Relaxed structures from a DFT study of C on O's site next to N on O's site in In2O3 (Ia-3)

They can include metastable forms, forms that only their symmetry keeps from distorting, and reference structures, such as a clean host or a free molecule. Many lattices were held, and may come from another functional. Learned potentials proposed many of the starting structures, and made any amorphous part.

A supercell with the defect (1 C, 32 In, 1 N and 46 O atoms, charge +3), relaxed in r2SCAN:
80
Lattice="0 10.157 0 0 0 -10.157 -10.157 0 0" pbc="T T T"
In -2.606 7.354 -10.065
In -10.134 0.104 -10.044
In -0.057 4.883 -10.025
N -9.04 6.763 -9.912
In -7.133 7.901 -9.73
O -6.507 1.264 -9.157
O -3.627 3.739 -9.178
O -1.411 8.869 -9.176
O -0.987 1.507 -8.795
O -1.36 6.066 -8.754
O -4.144 6.511 -8.831
O -3.755 0.965 -8.747
O -9.107 3.659 -8.736
O -6.396 4.08 -8.739
O -8.77 9.211 -8.698
In -5.055 2.531 -7.935
In -0.031 7.668 -7.943
In -2.227 0.024 -7.599
In -2.909 5.098 -7.6
In -7.352 0.098 -7.538
In -7.846 4.903 -7.459
In -5.137 7.621 -7.329
In -0.037 2.557 -7.223
O -9.132 6.451 -6.591
O -8.866 1.018 -6.454
O -1.356 4.134 -6.51
O -6.408 6.036 -6.466
O -3.79 9.19 -6.548
O -6.075 1.463 -6.392
O -4.123 3.671 -6.413
O -0.98 8.724 -6.378
O -1.465 1.346 -6.052
O -3.701 6.442 -6.067
O -6.533 8.837 -6.136
O -8.76 3.71 -5.971
In -5.078 0.013 -5.096
In -0.036 0.062 -5.071
In -2.579 2.877 -5.098
In -5.086 5.091 -5.051
In -0.026 5.064 -5.108
In -7.591 7.281 -5.103
In -2.625 7.976 -5.107
In -7.623 2.2 -5.01
O -3.661 1.339 -4.117
O -6.534 3.761 -4.082
O -1.498 6.39 -4.102
O -8.684 8.859 -4.089
O -0.985 3.634 -3.755
O -9.176 1.397 -3.697
O -3.782 4.1 -3.664
O -8.846 6.061 -3.726
O -6.076 6.522 -3.713
O -4.133 8.75 -3.728
O -1.379 9.222 -3.697
O -6.392 0.952 -3.639
In -0.05 7.659 -3.219
In -5.093 2.546 -2.905
In -2.243 4.998 -2.607
In -7.889 0.013 -2.53
In -2.883 0.028 -2.544
In -7.301 5.095 -2.51
In -10.156 2.524 -2.211
In -5.066 7.613 -2.195
O -1.319 0.973 -1.395
O -4.089 1.469 -1.363
O -8.83 4.06 -1.396
O -3.549 6.105 -1.412
O -6.041 3.631 -1.335
O -9.39 8.512 -1.262
O -6.493 9.153 -1.297
O -0.646 6.805 -1.244
O -8.705 1.257 -0.958
O -1.444 3.792 -0.999
O -6.384 6.383 -0.945
O -3.7 8.852 -0.949
C -9.697 7.357 -0.693
In -5.068 0.102 -0.071
In -2.544 2.207 -0.005
In -7.578 2.852 -0.015
In -5.004 5.023 -0.041

A supercell with the defect (1 C, 32 In, 1 N and 46 O atoms, charge +3), relaxed in HSE06:
80
Lattice="0 10.157 0 0 0 -10.157 -10.157 0 0" pbc="T T T"
In -2.613 7.355 -10.062
In -10.137 0.109 -10.04
In -0.043 4.895 -10.034
N -9.044 6.779 -9.926
In -7.136 7.9 -9.741
O -6.505 1.256 -9.152
O -3.63 3.741 -9.175
O -1.419 8.87 -9.171
O -3.755 0.973 -8.752
O -0.991 1.508 -8.796
O -1.357 6.069 -8.763
O -4.138 6.509 -8.826
O -9.109 3.671 -8.736
O -6.4 4.069 -8.728
O -8.784 9.216 -8.689
In -5.054 2.527 -7.932
In -0.035 7.67 -7.943
In -2.234 0.022 -7.601
In -2.901 5.096 -7.602
In -7.358 0.093 -7.533
In -7.847 4.895 -7.446
In -5.138 7.611 -7.322
In -0.038 2.556 -7.226
O -9.132 6.444 -6.599
O -3.794 9.182 -6.551
O -1.352 4.127 -6.508
O -6.411 6.033 -6.454
O -8.866 1.021 -6.447
O -6.081 1.458 -6.391
O -4.115 3.669 -6.415
O -0.989 8.722 -6.38
O -1.466 1.342 -6.062
O -3.699 6.435 -6.069
O -6.533 8.836 -6.133
O -8.764 3.705 -5.968
In -5.075 0.012 -5.096
In -0.037 0.061 -5.074
In -2.579 2.87 -5.101
In -5.085 5.086 -5.051
In -0.028 5.057 -5.105
In -7.59 7.28 -5.101
In -2.626 7.973 -5.111
In -7.621 2.199 -5.008
O -3.661 1.336 -4.113
O -6.532 3.758 -4.075
O -1.495 6.387 -4.092
O -8.684 8.857 -4.079
O -0.994 3.628 -3.754
O -9.171 1.394 -3.697
O -3.783 4.09 -3.669
O -8.845 6.065 -3.737
O -6.076 6.518 -3.713
O -4.125 8.75 -3.731
O -1.378 9.218 -3.708
O -6.388 0.96 -3.64
In -0.05 7.659 -3.225
In -5.092 2.546 -2.9
In -2.252 4.989 -2.609
In -7.882 0.02 -2.533
In -2.877 0.028 -2.547
In -7.295 5.093 -2.512
In -10.152 2.524 -2.214
In -5.06 7.611 -2.198
O -1.319 0.986 -1.393
O -4.079 1.47 -1.364
O -8.823 4.053 -1.398
O -3.545 6.104 -1.409
O -6.043 3.627 -1.327
O -9.405 8.523 -1.262
O -6.492 9.153 -1.298
O -0.64 6.82 -1.25
O -8.705 1.256 -0.961
O -1.434 3.801 -1.001
O -6.372 6.38 -0.955
O -3.702 8.852 -0.958
C -9.707 7.373 -0.7
In -5.063 0.109 -0.079
In -2.54 2.215 -0.005
In -7.577 2.849 -0.011
In -5.009 5.025 -0.03

A supercell with the defect (1 C, 32 In, 1 N and 46 O atoms, charge +3), relaxed in PBEsol:
80
Lattice="0 10.157 0 0 0 -10.157 -10.157 0 0" pbc="T T T"
In -2.608 7.354 -10.062
In -10.13 0.105 -10.043
In -0.056 4.879 -10.02
N -9.055 6.757 -9.906
In -7.158 7.898 -9.746
O -6.503 1.26 -9.154
O -3.63 3.744 -9.174
O -1.402 8.867 -9.174
O -0.986 1.503 -8.792
O -1.369 6.065 -8.756
O -4.161 6.524 -8.833
O -3.751 0.969 -8.748
O -9.106 3.653 -8.734
O -6.399 4.076 -8.742
O -8.75 9.196 -8.705
In -5.055 2.531 -7.937
In -0.03 7.66 -7.946
In -2.221 0.023 -7.6
In -2.912 5.099 -7.599
In -7.35 0.103 -7.536
In -7.849 4.899 -7.456
In -5.125 7.615 -7.31
In -0.039 2.559 -7.22
O -9.132 6.445 -6.589
O -8.864 1.021 -6.452
O -1.358 4.134 -6.506
O -6.41 6.039 -6.465
O -3.787 9.19 -6.55
O -6.075 1.463 -6.391
O -4.124 3.676 -6.414
O -0.98 8.726 -6.382
O -6.528 8.833 -6.15
O -1.462 1.347 -6.054
O -3.702 6.441 -6.065
O -8.764 3.71 -5.966
In -5.072 0.017 -5.099
In -0.033 0.061 -5.073
In -2.578 2.88 -5.098
In -0.03 5.066 -5.104
In -7.594 7.28 -5.104
In -2.621 7.98 -5.107
In -7.622 2.201 -5.009
In -5.09 5.089 -5.049
O -3.66 1.341 -4.114
O -6.535 3.761 -4.077
O -1.5 6.391 -4.098
O -8.678 8.863 -4.088
O -0.987 3.635 -3.752
O -9.172 1.393 -3.696
O -3.782 4.097 -3.668
O -8.846 6.066 -3.726
O -6.079 6.52 -3.712
O -4.13 8.755 -3.729
O -1.38 9.226 -3.705
O -6.386 0.955 -3.645
In -0.05 7.665 -3.221
In -5.092 2.547 -2.904
In -2.245 4.997 -2.606
In -7.881 0.017 -2.533
In -2.882 0.031 -2.543
In -7.303 5.094 -2.51
In -10.154 2.523 -2.21
In -5.062 7.613 -2.195
O -1.317 0.976 -1.39
O -4.085 1.47 -1.362
O -8.83 4.057 -1.39
O -3.554 6.103 -1.407
O -6.044 3.634 -1.336
O -9.388 8.511 -1.261
O -6.491 9.148 -1.293
O -0.659 6.809 -1.248
O -8.702 1.254 -0.961
O -1.443 3.792 -1
O -3.697 8.851 -0.954
O -6.386 6.387 -0.945
C -9.712 7.358 -0.696
In -5.062 0.103 -0.072
In -2.541 2.209 -0.003
In -7.578 2.85 -0.014
In -5.008 5.024 -0.04

A supercell with the defect (1 C, 32 In, 1 N and 46 O atoms, charge +3), relaxed in RPBE:
80
Lattice="0 10.157 0 0 0 -10.157 -10.157 0 0" pbc="T T T"
In -2.596 7.35 -10.07
In -10.119 0.101 -10.042
In -0.07 4.865 -10.012
N -9.023 6.732 -9.892
In -7.12 7.887 -9.695
O -6.515 1.262 -9.157
O -3.614 3.746 -9.177
O -1.409 8.874 -9.18
O -4.161 6.532 -8.85
O -0.979 1.515 -8.799
O -3.76 0.959 -8.734
O -9.103 3.637 -8.738
O -6.391 4.093 -8.747
O -1.361 6.064 -8.742
O -8.755 9.194 -8.694
In -5.057 2.538 -7.941
In -0.029 7.663 -7.945
In -2.215 0.025 -7.599
In -2.922 5.109 -7.599
In -7.345 0.103 -7.538
In -7.854 4.914 -7.476
In -5.145 7.651 -7.351
In -0.039 2.561 -7.214
O -9.135 6.457 -6.582
O -3.797 9.2 -6.567
O -8.871 1.014 -6.461
O -1.357 4.145 -6.521
O -6.407 6.053 -6.492
O -6.072 1.481 -6.386
O -4.135 3.675 -6.41
O -0.977 8.714 -6.371
O -3.708 6.453 -6.075
O -6.542 8.849 -6.13
O -1.474 1.344 -6.045
O -8.754 3.72 -5.966
In -5.075 0.02 -5.099
In -0.034 0.059 -5.067
In -2.582 2.889 -5.1
In -5.096 5.103 -5.055
In -0.03 5.074 -5.109
In -7.598 7.282 -5.107
In -2.63 7.982 -5.109
In -7.624 2.202 -5.007
O -3.65 1.34 -4.117
O -6.546 3.773 -4.084
O -1.512 6.392 -4.106
O -8.673 8.865 -4.09
O -0.979 3.625 -3.762
O -9.174 1.397 -3.696
O -3.79 4.111 -3.659
O -8.854 6.061 -3.712
O -6.082 6.535 -3.717
O -4.142 8.748 -3.731
O -1.38 9.229 -3.687
O -6.383 0.947 -3.63
In -0.052 7.663 -3.21
In -5.093 2.548 -2.908
In -2.237 4.999 -2.609
In -7.88 0.003 -2.524
In -2.89 0.031 -2.538
In -7.31 5.099 -2.506
In 0 2.519 -2.209
In -5.07 7.615 -2.189
O -1.309 0.959 -1.398
O -4.102 1.47 -1.351
O -8.844 4.063 -1.398
O -3.555 6.108 -1.424
O -6.042 3.625 -1.339
O -9.359 8.493 -1.255
O -6.491 9.137 -1.285
O -0.64 6.788 -1.236
O -8.689 1.25 -0.956
O -1.463 3.787 -1
O -6.401 6.38 -0.937
O -3.685 8.852 -0.946
C -9.677 7.336 -0.682
In -5.071 0.08 -0.05
In -4.995 5.02 -0.056
In -2.546 2.195 -0.005
In -7.577 2.854 -0.019
